Relaxed structures: I4/mmm In(110) on P-31m CdAs2O6(10-12)

4 cells of In(110) on 1 of CdAs2O6(10-12), with [1-10] along [1-210]; the film is strained by +3.6% and +2.8% in the plane and −4.9% along its normal. The learned potential PET-MAD placed the film on the substrate, for up to three pairs of terminations. DFT then relaxed up to 6 Å on each side of the interface, with the rest of the substrate held and the rest of the film rigid, and the same atoms of each slab alone.

The interface (18 As, 9 Cd, 20 In and 54 O atoms), relaxed in r2SCAN+rVV10:
101
Lattice="4.8442 0 0 0 9.7049 0 0 0 43.2" pbc="T T F"
O 4.348 2.296 6.993
O 0.499 5.214 6.985
As 0.313 3.595 7.676
O 3.324 6.841 7.703
Cd 4.793 0.381 8.025
O 1.753 3.002 8.223
O 0.885 7.805 8.187
As 4.802 6.199 8.491
O 4.262 4.431 8.961
O 2.994 9.188 9.028
As 2.412 7.415 9.157
O 1.482 5.883 9.48
O 0.923 0.786 9.947
O 3.921 6.787 10.015
Cd 2.414 3.832 10.106
O 3.363 1.659 10.45
As 2.439 0.091 10.698
O 1.811 8.102 10.79
O 0.616 3.014 11.274
As 0.011 1.291 11.447
O 3.948 9.41 11.669
O 3.337 4.391 12.048
Cd 0.005 7.334 12.064
O 1.532 0.62 12.218
O 0.91 5.279 12.566
As 0 3.71 12.836
O 4.242 1.986 13.018
O 3.025 6.642 13.357
As 2.422 4.919 13.539
O 1.512 3.349 13.81
O 0.91 8.004 14.149
Cd 2.422 1.275 14.242
O 3.934 4.251 14.335
O 3.332 8.906 14.674
As 2.422 7.337 14.945
O 1.82 5.613 15.127
O 0.602 0.564 15.466
As 0 8.546 15.648
O 3.934 6.976 15.919
O 3.332 1.926 16.258
Cd 0 4.902 16.35
O 1.512 7.878 16.443
O 0.91 2.828 16.782
As 0 1.258 17.053
O 4.242 9.24 17.235
O 3.025 4.191 17.574
As 2.422 2.467 17.756
O 1.512 0.898 18.027
O 0.91 5.553 18.366
Cd 2.422 8.529 18.459
O 3.934 1.8 18.551
O 3.332 6.455 18.89
As 2.422 4.886 19.161
O 1.82 3.162 19.343
O 0.602 7.818 19.682
As 0 6.095 19.864
O 3.934 4.525 20.135
O 3.327 9.192 20.439
Cd 0.012 2.478 20.558
O 1.518 5.445 20.664
O 0.888 0.385 20.962
As 4.835 8.514 21.241
O 4.23 6.803 21.45
O 2.987 1.776 21.703
As 2.404 0.034 21.914
O 1.51 8.167 22.204
O 0.897 3.168 22.581
O 3.91 9.067 22.724
Cd 2.491 6.176 22.816
O 3.337 4.06 23.135
As 2.415 2.473 23.286
O 1.819 0.732 23.492
O 0.659 5.364 23.982
As 4.829 3.651 24.141
O 3.928 2.036 24.206
Cd 4.816 0.038 24.666
O 1.54 2.911 24.836
O 3.421 6.786 24.933
O 1.016 7.847 25.055
As 0.173 6.358 25.429
O 4.229 4.048 25.755
In 2.631 8.218 26.483
In 2.637 2.98 26.797
In 4.774 0.805 27.448
In 0.638 4.915 27.819
In 3.041 6.122 29.216
In 0.372 8.087 29.338
In 2.345 0.593 29.466
In 4.368 2.827 29.743
In 1.605 2.362 31.879
In 4.028 4.789 31.879
In 1.605 7.215 31.879
In 4.028 9.641 31.879
In 4.029 2.357 34.099
In 1.607 4.783 34.099
In 4.029 7.21 34.099
In 1.607 9.636 34.099
In 1.607 2.361 36.319
In 4.029 4.787 36.319
In 1.607 7.214 36.319
In 4.029 9.64 36.319

The slab of P-31m CdAs2O6(10-12) alone (18 As, 9 Cd and 54 O atoms), relaxed in r2SCAN+rVV10:
81
Lattice="4.8442 0 0 0 9.7049 0 0 0 32" pbc="T T F"
O 4.348 2.296 6.643
O 0.499 5.214 6.635
As 0.313 3.595 7.327
O 3.324 6.841 7.353
Cd 4.793 0.381 7.675
O 0.885 7.805 7.837
O 1.753 3.002 7.873
As 4.802 6.199 8.141
O 4.262 4.431 8.611
O 2.994 9.188 8.678
As 2.412 7.415 8.807
O 1.482 5.883 9.13
O 0.923 0.786 9.597
O 3.921 6.787 9.665
Cd 2.414 3.832 9.756
O 3.363 1.659 10.1
As 2.439 0.091 10.348
O 1.811 8.102 10.44
O 0.616 3.014 10.924
As 0.011 1.291 11.097
O 3.948 9.41 11.319
O 3.337 4.391 11.698
Cd 0.005 7.334 11.714
O 1.532 0.62 11.868
O 0.91 5.279 12.216
As 0 3.71 12.486
O 4.242 1.986 12.668
O 3.025 6.642 13.008
As 2.422 4.919 13.189
O 1.512 3.349 13.46
O 0.91 8.004 13.8
Cd 2.422 1.275 13.892
O 3.934 4.251 13.985
O 3.332 8.906 14.324
As 2.422 7.337 14.595
O 1.82 5.613 14.777
O 0.602 0.564 15.116
As 0 8.546 15.297
O 3.934 6.976 15.568
O 3.332 1.926 15.908
Cd 0 4.902 16
O 1.512 7.878 16.093
O 0.91 2.828 16.432
As 0 1.258 16.703
O 4.242 9.24 16.885
O 3.025 4.191 17.224
As 2.422 2.467 17.406
O 1.512 0.898 17.677
O 0.91 5.553 18.016
Cd 2.422 8.529 18.108
O 3.934 1.8 18.201
O 3.332 6.455 18.54
As 2.422 4.886 18.811
O 1.82 3.162 18.993
O 0.602 7.818 19.332
As 0 6.095 19.514
O 3.934 4.525 19.785
O 3.316 9.188 20.14
Cd 4.837 2.468 20.287
O 1.505 5.41 20.3
O 0.9 0.392 20.685
As 4.836 8.515 20.905
O 4.238 6.79 21.077
O 3.031 1.702 21.561
As 2.408 0.008 21.659
O 1.48 8.149 21.909
Cd 2.434 5.976 22.241
O 0.924 3.016 22.334
O 3.924 9.017 22.408
O 3.363 3.92 22.871
As 2.435 2.391 23.191
O 1.852 0.623 23.323
O 0.581 5.375 23.374
As 0.044 3.604 23.855
O 3.101 6.813 24.125
O 3.96 2.006 24.168
Cd 0.068 9.416 24.318
O 1.523 2.972 24.641
As 4.541 6.209 24.665
O 4.354 4.595 25.36
O 0.513 7.5 25.355

The strained slab of I4/mmm In(110) alone (20 In atoms), relaxed in r2SCAN+rVV10:
20
Lattice="4.8442 0 0 0 9.7049 0 0 0 22.4" pbc="T T F"
In 4.523 0.667 6.925
In 2.099 3.115 6.913
In 4.533 5.537 6.919
In 2.1 7.974 6.928
In 2.105 0.685 9.132
In 4.527 3.104 9.123
In 2.109 5.529 9.127
In 4.527 7.953 9.135
In 4.531 0.674 11.213
In 2.109 3.1 11.213
In 4.531 5.527 11.213
In 2.109 7.953 11.213
In 2.11 0.669 13.433
In 4.532 3.095 13.433
In 2.11 5.521 13.433
In 4.532 7.947 13.433
In 4.532 0.673 15.653
In 2.11 3.099 15.653
In 4.532 5.525 15.653
In 2.11 7.951 15.653
